Relaxed structures from a DFT study of the aqueous cleavage of the Si-O bond of SiF2-O in the ring SiF2O(SiH2O)3 (a cluster model of SiO2) by acid hydrolysis with H3O⁺; 3 further explicit waters

They can include metastable forms and fragments. Learned potentials proposed many of the starting structures.

The reactants' complex (2 F, 15 H, 8 O and 4 Si atoms, charge +1, singlet), relaxed in B3LYP-D4 in a continuum of water:
29
pbc="F F F"
F 2.887 0.433 -2.657
Si 1.598 0.647 -1.742
F 1.926 1.968 -0.914
O 1.461 -0.589 -0.74
Si 0.752 -1.971 -0.189
O -0.844 -1.688 0.089
Si -2.232 -1.291 -0.716
O -1.847 -0.544 -2.116
Si -1.269 0.691 -3.014
O 0.34 0.879 -2.694
O -0.861 1.781 0.09
O -1.066 -1.053 2.913
O 0.262 1.056 2.305
O 2.775 0.512 2.149
H 0.905 -3.013 -1.22
H 1.379 -2.314 1.095
H -3.006 -0.394 0.162
H -2.963 -2.527 -1.044
H -1.385 0.322 -4.434
H -1.969 1.946 -2.697
H -1.809 1.883 0.27
H -0.569 2.665 -0.185
H 1.254 0.841 2.187
H -0.62 -1.668 3.516
H -1.103 -1.513 2.052
H 3.05 0.071 1.329
H -0.14 1.355 1.417
H -0.231 0.203 2.593
H 3.323 1.312 2.199

The products' complex (2 F, 15 H, 8 O and 4 Si atoms, charge +1, singlet), relaxed in B3LYP-D4 in a continuum of water:
29
pbc="F F F"
F -2.124 -3.033 -1.434
Si -1.693 -1.554 -1.037
F -2.856 -0.6 -1.574
O -0.337 -1.191 -1.791
Si 0.941 -0.306 -2.329
O 0.755 1.247 -1.858
Si -0.205 2.58 -1.843
O -1.364 2.396 -0.701
Si -1.719 2.235 0.893
O -1.001 0.868 1.492
O 0.289 -3.041 1.837
O 1.703 0.798 1.388
O -1.625 -1.501 0.57
O 2.298 -1.725 1.249
H 0.959 -0.396 -3.8
H 2.165 -0.837 -1.706
H 0.651 3.735 -1.51
H -0.879 2.725 -3.147
H -1.224 3.423 1.62
H -3.17 2.029 1.029
H 2.548 -1.941 0.332
H 0.158 -3.083 2.798
H -0.49 -2.558 1.474
H 1.987 1.29 0.597
H -0.007 0.849 1.523
H 2.153 1.229 2.135
H -1.415 -0.616 1
H 1.421 -2.295 1.51
H 2.08 -0.73 1.283

An intermediate (2 F, 15 H, 8 O and 4 Si atoms, charge +1, singlet), relaxed in B3LYP-D4 in a continuum of water:
29
pbc="F F F"
F 0.924 -3.402 0.395
Si 0.577 -1.85 0.088
F -0.174 -2.284 -1.361
O 1.586 -0.77 -0.625
Si 1.431 0.153 -1.98
O -0.125 0.709 -2.081
Si -1.631 0.199 -2.547
O -2.437 -0.357 -1.234
Si -2.367 -1.252 0.134
O -0.816 -1.226 0.749
O 2.178 0.962 2.331
O -0.383 1.245 1.939
O -0.56 2.723 -0.071
O 1.529 -1.515 1.679
H 1.746 -0.64 -3.184
H 2.308 1.323 -1.818
H -1.5 -0.854 -3.57
H -2.357 1.382 -3.04
H -3.209 -0.601 1.152
H -2.779 -2.64 -0.136
H 0.601 1.25 2.167
H 2.751 1.437 1.705
H 2.569 1.096 3.211
H -0.502 1.878 1.101
H -0.58 0.321 1.632
H -1.44 3.116 -0.198
H -0.41 2.149 -0.85
H 1.826 -0.586 1.918
H 1.244 -1.964 2.493

An intermediate (2 F, 15 H, 8 O and 4 Si atoms, charge +1, singlet), relaxed in B3LYP-D4 in a continuum of water:
29
pbc="F F F"
F 1.432 -0.801 0.67
Si 0.195 0.33 0.745
F -1.151 1.416 0.847
O -0.189 0.039 -0.881
Si -1.269 0.838 -1.867
O -0.904 2.429 -1.944
Si -0.821 3.851 -1.128
O 0.453 3.849 -0.102
Si 1.121 3.185 1.244
O 1.252 1.558 1.09
O 0.472 -3.978 -0.244
O -0.527 -0.62 1.945
O 0.844 -2.053 -1.926
O -0.223 -3.074 2.127
H -1.065 0.26 -3.207
H -2.651 0.642 -1.393
H -0.585 4.911 -2.125
H -2.076 4.069 -0.379
H 2.489 3.723 1.365
H 0.299 3.534 2.421
H -0.207 -4.591 -0.578
H 0.491 -3.279 2.758
H 0.056 -3.431 1.22
H 0.482 -1.193 -1.488
H -1.383 -0.31 2.279
H 0.716 -2.831 -1.271
H 1.801 -1.941 -2.081
H 1.282 -4.514 -0.161
H -0.334 -2.016 2.068

An intermediate (2 F, 15 H, 8 O and 4 Si atoms, charge +1, singlet), relaxed in B3LYP-D4 in a continuum of water:
29
pbc="F F F"
F 1.43 -2.245 -1.636
Si 1.428 -0.679 -1.226
F 2.927 -0.415 -1.906
O 0.617 0.372 -2.18
Si 0.643 1.832 -2.927
O -0.302 2.838 -2.037
Si -1.201 2.875 -0.665
O -1.545 1.337 -0.195
Si -1.736 -0.226 -0.611
O -0.27 -1.043 -0.406
O 0.652 0.643 2.355
O -0.299 -3.004 1.274
O -0.831 -1.139 3.202
O 1.927 -0.266 0.308
H 2.013 2.377 -2.973
H 0.051 1.678 -4.268
H -0.426 3.501 0.423
H -2.455 3.597 -0.947
H -2.651 -0.882 0.337
H -2.16 -0.35 -2.013
H 0 -0.127 2.74
H 0.106 1.4 2.078
H -0.271 -1.832 0.241
H 0.557 -3.458 1.356
H -0.945 -3.697 1.058
H -0.681 -1.916 2.609
H -0.575 -1.425 4.094
H 1.132 0.287 1.528
H 2.866 -0.034 0.386
